Relaxed point defects in NaMgPd3Pt3Si3Al (Cm)

Each is one defect in a periodic cell, named by the atoms that it adds and removes. Nearby atoms may have rearranged, and its site needn't be the most stable one. Unless it was free, the lattice is the bulk crystal's, which may come from another functional.

One interstitial He atom (AlHeMgNaPd3Pt3Si3), relaxed in r2SCAN with the lattice free:
13
Lattice="-0.0013 -5.5641 0.0001 -5.0293 -13.9114 -0.0226 -5.0368 -13.9113 -7.2328" pbc="T T T"
Na -5.002 -13.988 -6.251
Pd -5.061 -16.77 -5.8
Pd -7.559 -23.711 -5.259
Pd -7.558 -20.957 -5.26
He -5.074 -19.55 -4.075
Si -6.276 -22.334 -3.697
Si -3.794 -11.205 -3.702
Pt -2.554 -12.608 -2.212
Pt -2.554 -9.803 -2.213
Mg -5.066 -19.554 -2.105
Pt -5.078 -16.772 -1.474
Al -3.01 -11.205 -0.094
Si -2.009 -8.424 -0.079
